Relaxed structures from a DFT study of cyclo[CH2CH2CH2CH2CH] adsorbed on Mo(110)

They can include metastable forms and reference structures, such as a clean host or a free molecule. Learned potentials proposed many of the starting structures, and made any amorphous part.

A slab (C5H9Mo64), relaxed in rev-vdW-DF2 with the first 32 atoms held:
78
Lattice="10.9074 0 0 -3.6358 10.2836 0 0 0 25" pbc="T T F"
Mo 0 0 6
Mo 2.727 0 6
Mo 5.454 0 6
Mo 8.181 0 6
Mo -0.909 2.571 6
Mo 1.818 2.571 6
Mo 4.545 2.571 6
Mo 7.272 2.571 6
Mo -1.818 5.142 6
Mo 0.909 5.142 6
Mo 3.636 5.142 6
Mo 6.363 5.142 6
Mo -2.727 7.713 6
Mo 0 7.713 6
Mo 2.727 7.713 6
Mo 5.454 7.713 6
Mo 0.909 1.285 8.226
Mo 3.636 1.285 8.226
Mo 6.363 1.285 8.226
Mo 9.089 1.285 8.226
Mo 0 3.856 8.226
Mo 2.727 3.856 8.226
Mo 5.454 3.856 8.226
Mo 8.181 3.856 8.226
Mo -0.909 6.427 8.226
Mo 1.818 6.427 8.226
Mo 4.545 6.427 8.226
Mo 7.272 6.427 8.226
Mo -1.818 8.998 8.226
Mo 0.909 8.998 8.226
Mo 3.636 8.998 8.226
Mo 6.363 8.998 8.226
Mo 5.446 0.009 10.473
Mo 8.175 0.005 10.46
Mo -0.906 2.571 10.46
Mo 1.819 2.566 10.464
Mo 4.556 2.569 10.465
Mo 7.258 2.577 10.474
Mo 0.909 5.144 10.454
Mo 3.646 5.139 10.466
Mo 6.366 5.15 10.457
Mo 9.088 5.137 10.466
Mo 0.002 7.716 10.467
Mo 2.727 7.716 10.456
Mo 5.457 7.713 10.461
Mo 8.18 7.71 10.47
Mo -3.634 10.281 10.458
Mo -0.922 10.28 10.454
Mo 0.923 1.288 12.612
Mo 3.62 1.308 12.63
Mo 9.124 1.287 12.573
Mo -0.009 3.859 12.608
Mo 2.659 3.899 12.568
Mo 8.2 3.873 12.599
Mo -0.907 6.428 12.605
Mo 1.814 6.434 12.613
Mo 4.539 6.433 12.576
Mo 7.27 6.425 12.607
Mo -1.822 9.006 12.606
Mo 0.913 8.978 12.587
Mo 3.633 8.988 12.577
Mo 6.363 8.997 12.6
Mo 6.368 1.292 12.676
Mo 5.468 3.842 12.695
C 5.098 2.127 14.455
H 7.026 0.87 14.589
H 4.125 1.553 14.633
H 5.219 4.45 14.594
C 6.225 1.401 15.223
C 4.91 3.493 15.164
H 7.682 2.987 15.439
H 3.849 3.676 15.393
H 5.814 0.575 15.826
C 6.923 2.479 16.061
C 5.8 3.45 16.422
H 6.164 4.445 16.718
H 7.438 2.059 16.937
H 5.201 3.048 17.256

A slab (C5H9Mo64), relaxed in rev-vdW-DF2 with the first 32 atoms held:
78
Lattice="10.9074 0 0 -3.6358 10.2836 0 0 0 25" pbc="T T F"
Mo 0 0 6
Mo 2.727 0 6
Mo 5.454 0 6
Mo 8.181 0 6
Mo -0.909 2.571 6
Mo 1.818 2.571 6
Mo 4.545 2.571 6
Mo 7.272 2.571 6
Mo -1.818 5.142 6
Mo 0.909 5.142 6
Mo 3.636 5.142 6
Mo 6.363 5.142 6
Mo -2.727 7.713 6
Mo 0 7.713 6
Mo 2.727 7.713 6
Mo 5.454 7.713 6
Mo 0.909 1.285 8.226
Mo 3.636 1.285 8.226
Mo 6.363 1.285 8.226
Mo 9.089 1.285 8.226
Mo 0 3.856 8.226
Mo 2.727 3.856 8.226
Mo 5.454 3.856 8.226
Mo 8.181 3.856 8.226
Mo -0.909 6.427 8.226
Mo 1.818 6.427 8.226
Mo 4.545 6.427 8.226
Mo 7.272 6.427 8.226
Mo -1.818 8.998 8.226
Mo 0.909 8.998 8.226
Mo 3.636 8.998 8.226
Mo 6.363 8.998 8.226
Mo 2.73 0 10.46
Mo 10.894 0.006 10.474
Mo -0.905 2.579 10.457
Mo 1.817 2.566 10.466
Mo 4.545 2.573 10.454
Mo 7.282 2.568 10.466
Mo -1.815 5.142 10.461
Mo 0.909 5.139 10.47
Mo 3.638 5.146 10.467
Mo 6.363 5.145 10.456
Mo 0.002 7.71 10.458
Mo 2.714 7.709 10.454
Mo 5.446 7.722 10.472
Mo 8.175 7.718 10.46
Mo 1.819 10.278 10.464
Mo 4.556 10.281 10.465
Mo 0.929 1.302 12.598
Mo 3.627 1.289 12.609
Mo 6.295 1.328 12.568
Mo -0.001 3.854 12.607
Mo 2.729 3.857 12.605
Mo 5.45 3.863 12.613
Mo 8.175 3.862 12.576
Mo -0.909 6.426 12.6
Mo 1.814 6.435 12.606
Mo 4.549 6.407 12.587
Mo 7.269 6.417 12.577
Mo -1.783 9 12.573
Mo 0.923 9.001 12.612
Mo 3.621 9.021 12.63
Mo 9.104 1.272 12.694
Mo 6.368 9.005 12.676
C 5.099 9.839 14.455
H 8.859 1.878 14.594
H 7.027 8.581 14.587
H 4.126 9.265 14.633
C 8.549 0.922 15.164
C 6.227 9.112 15.222
H 0.413 0.413 15.437
H 7.488 1.106 15.393
H 5.816 8.286 15.825
C 6.926 10.189 16.06
C 9.44 0.878 16.421
H 9.805 1.872 16.717
H 7.442 9.769 16.935
H 8.841 0.476 17.255

A slab (C5H9Mo64), relaxed in rev-vdW-DF2 with the first 32 atoms held:
78
Lattice="10.9074 0 0 -3.6358 10.2836 0 0 0 25" pbc="T T F"
Mo 0 0 6
Mo 2.727 0 6
Mo 5.454 0 6
Mo 8.181 0 6
Mo -0.909 2.571 6
Mo 1.818 2.571 6
Mo 4.545 2.571 6
Mo 7.272 2.571 6
Mo -1.818 5.142 6
Mo 0.909 5.142 6
Mo 3.636 5.142 6
Mo 6.363 5.142 6
Mo -2.727 7.713 6
Mo 0 7.713 6
Mo 2.727 7.713 6
Mo 5.454 7.713 6
Mo 0.909 1.285 8.226
Mo 3.636 1.285 8.226
Mo 6.363 1.285 8.226
Mo 9.089 1.285 8.226
Mo 0 3.856 8.226
Mo 2.727 3.856 8.226
Mo 5.454 3.856 8.226
Mo 8.181 3.856 8.226
Mo -0.909 6.427 8.226
Mo 1.818 6.427 8.226
Mo 4.545 6.427 8.226
Mo 7.272 6.427 8.226
Mo -1.818 8.998 8.226
Mo 0.909 8.998 8.226
Mo 3.636 8.998 8.226
Mo 6.363 8.998 8.226
Mo 2.719 0.005 10.471
Mo -0.904 2.571 10.459
Mo 1.818 2.575 10.463
Mo 4.544 2.567 10.468
Mo 7.271 2.572 10.456
Mo -1.817 5.143 10.456
Mo 0.912 5.141 10.457
Mo 3.635 5.138 10.47
Mo 6.365 5.145 10.469
Mo -0.006 7.719 10.459
Mo 2.729 7.711 10.457
Mo 5.442 7.711 10.454
Mo 8.173 7.723 10.473
Mo -3.624 10.28 10.469
Mo 1.821 10.283 10.462
Mo 4.545 10.277 10.463
Mo 3.661 1.298 12.595
Mo 6.361 1.29 12.61
Mo 9.028 1.326 12.575
Mo -0.004 3.855 12.585
Mo 2.729 3.861 12.604
Mo 5.454 3.86 12.606
Mo 8.181 3.857 12.612
Mo -0.906 6.403 12.569
Mo 1.82 6.429 12.598
Mo 4.54 6.438 12.609
Mo 7.266 6.402 12.579
Mo 0.94 9.002 12.576
Mo 3.653 9.004 12.611
Mo 6.352 9.027 12.641
Mo 0.897 1.287 12.653
Mo -1.822 9 12.693
H -1.13 8.468 14.514
C -3.033 9.719 14.498
H 0.639 1.768 14.642
H 6.825 9.312 14.674
C 0.722 0.797 15.235
C -2.031 8.788 15.191
H 2.871 1.065 15.294
H -2.478 7.827 15.479
H -0.133 0.908 15.926
C 2.059 0.756 15.981
C -1.41 9.569 16.362
H -0.364 9.288 16.557
H 2.085 1.439 16.842
H -1.992 9.344 17.271

A slab (C5H9Mo64), relaxed in rev-vdW-DF2 with the first 32 atoms held:
78
Lattice="10.9074 0 0 -3.6358 10.2836 0 0 0 25" pbc="T T F"
Mo 0 0 6
Mo 2.727 0 6
Mo 5.454 0 6
Mo 8.181 0 6
Mo -0.909 2.571 6
Mo 1.818 2.571 6
Mo 4.545 2.571 6
Mo 7.272 2.571 6
Mo -1.818 5.142 6
Mo 0.909 5.142 6
Mo 3.636 5.142 6
Mo 6.363 5.142 6
Mo -2.727 7.713 6
Mo 0 7.713 6
Mo 2.727 7.713 6
Mo 5.454 7.713 6
Mo 0.909 1.285 8.226
Mo 3.636 1.285 8.226
Mo 6.363 1.285 8.226
Mo 9.089 1.285 8.226
Mo 0 3.856 8.226
Mo 2.727 3.856 8.226
Mo 5.454 3.856 8.226
Mo 8.181 3.856 8.226
Mo -0.909 6.427 8.226
Mo 1.818 6.427 8.226
Mo 4.545 6.427 8.226
Mo 7.272 6.427 8.226
Mo -1.818 8.998 8.226
Mo 0.909 8.998 8.226
Mo 3.636 8.998 8.226
Mo 6.363 8.998 8.226
Mo 0.004 0.002 10.468
Mo 8.184 0.003 10.47
Mo 1.81 2.577 10.472
Mo 4.537 2.574 10.459
Mo 7.273 2.569 10.457
Mo 9.995 2.57 10.463
Mo -1.816 5.137 10.46
Mo 0.917 5.132 10.469
Mo 3.624 5.146 10.473
Mo 6.362 5.141 10.456
Mo 0.006 7.714 10.463
Mo 2.724 7.725 10.454
Mo 5.452 7.71 10.469
Mo 8.179 7.713 10.456
Mo -0.907 10.282 10.462
Mo 1.82 10.282 10.458
Mo 0.905 1.259 12.595
Mo 3.642 1.256 12.576
Mo 6.362 1.283 12.598
Mo 9.086 1.283 12.604
Mo 5.478 3.862 12.569
Mo 8.181 3.86 12.585
Mo 1.786 6.428 12.64
Mo 4.567 6.441 12.579
Mo 7.271 6.428 12.612
Mo -0.968 6.471 12.574
Mo -1.823 8.999 12.61
Mo 0.909 8.981 12.611
Mo 3.625 8.999 12.609
Mo 6.36 8.997 12.606
Mo -0.004 3.867 12.654
Mo 2.724 3.86 12.693
H 3.456 3.39 14.516
C 1.639 4.764 14.496
H -0.546 3.945 14.641
H 1.669 5.89 14.67
C 2.852 4.134 15.191
C 0.395 4.197 15.235
H 0.864 2.082 15.303
H 3.607 4.879 15.477
H 0.002 4.968 15.922
C 0.883 2.954 15.985
C 2.325 3.292 16.366
H 2.94 2.401 16.563
H 0.248 2.704 16.848
H 2.343 3.919 17.272

A slab (C5H9Mo64), relaxed in rev-vdW-DF2 with the first 32 atoms held:
78
Lattice="10.9074 0 0 -3.6358 10.2836 0 0 0 25" pbc="T T F"
Mo 0 0 6
Mo 2.727 0 6
Mo 5.454 0 6
Mo 8.181 0 6
Mo -0.909 2.571 6
Mo 1.818 2.571 6
Mo 4.545 2.571 6
Mo 7.272 2.571 6
Mo -1.818 5.142 6
Mo 0.909 5.142 6
Mo 3.636 5.142 6
Mo 6.363 5.142 6
Mo -2.727 7.713 6
Mo 0 7.713 6
Mo 2.727 7.713 6
Mo 5.454 7.713 6
Mo 0.909 1.285 8.226
Mo 3.636 1.285 8.226
Mo 6.363 1.285 8.226
Mo 9.089 1.285 8.226
Mo 0 3.856 8.226
Mo 2.727 3.856 8.226
Mo 5.454 3.856 8.226
Mo 8.181 3.856 8.226
Mo -0.909 6.427 8.226
Mo 1.818 6.427 8.226
Mo 4.545 6.427 8.226
Mo 7.272 6.427 8.226
Mo -1.818 8.998 8.226
Mo 0.909 8.998 8.226
Mo 3.636 8.998 8.226
Mo 6.363 8.998 8.226
Mo 0.001 0.001 10.456
Mo 2.729 -0.001 10.457
Mo 8.183 0.003 10.469
Mo 1.812 2.578 10.46
Mo 4.547 2.569 10.458
Mo 7.259 2.569 10.454
Mo 9.99 2.581 10.473
Mo -1.806 5.138 10.469
Mo 0.9 5.147 10.472
Mo 3.638 5.141 10.462
Mo 6.363 5.136 10.463
Mo -2.722 7.713 10.459
Mo 0 7.716 10.463
Mo 2.726 7.708 10.468
Mo 5.453 7.714 10.456
Mo 1.817 10.28 10.47
Mo 0.912 1.261 12.569
Mo 3.638 1.287 12.598
Mo 6.358 1.296 12.609
Mo 9.084 1.26 12.579
Mo 2.757 3.86 12.576
Mo 5.47 3.861 12.611
Mo 8.169 3.885 12.64
Mo 1.842 6.44 12.595
Mo 4.542 6.432 12.61
Mo 7.21 6.468 12.575
Mo -1.822 8.997 12.585
Mo 0.91 9.002 12.604
Mo 3.636 9.002 12.606
Mo 6.362 8.998 12.612
Mo -0.005 3.858 12.694
Mo -0.921 6.428 12.653
H 0.683 3.322 14.517
C -1.22 4.573 14.498
H -1.183 6.905 14.643
H 8.638 4.167 14.673
C -0.22 3.641 15.193
C -1.102 5.935 15.237
H 1.047 6.201 15.301
H -0.668 2.68 15.479
H -1.959 6.046 15.925
C 0.234 5.893 15.985
C 0.398 4.421 16.367
H 1.443 4.139 16.564
H 0.258 6.575 16.847
H -0.187 4.195 17.273
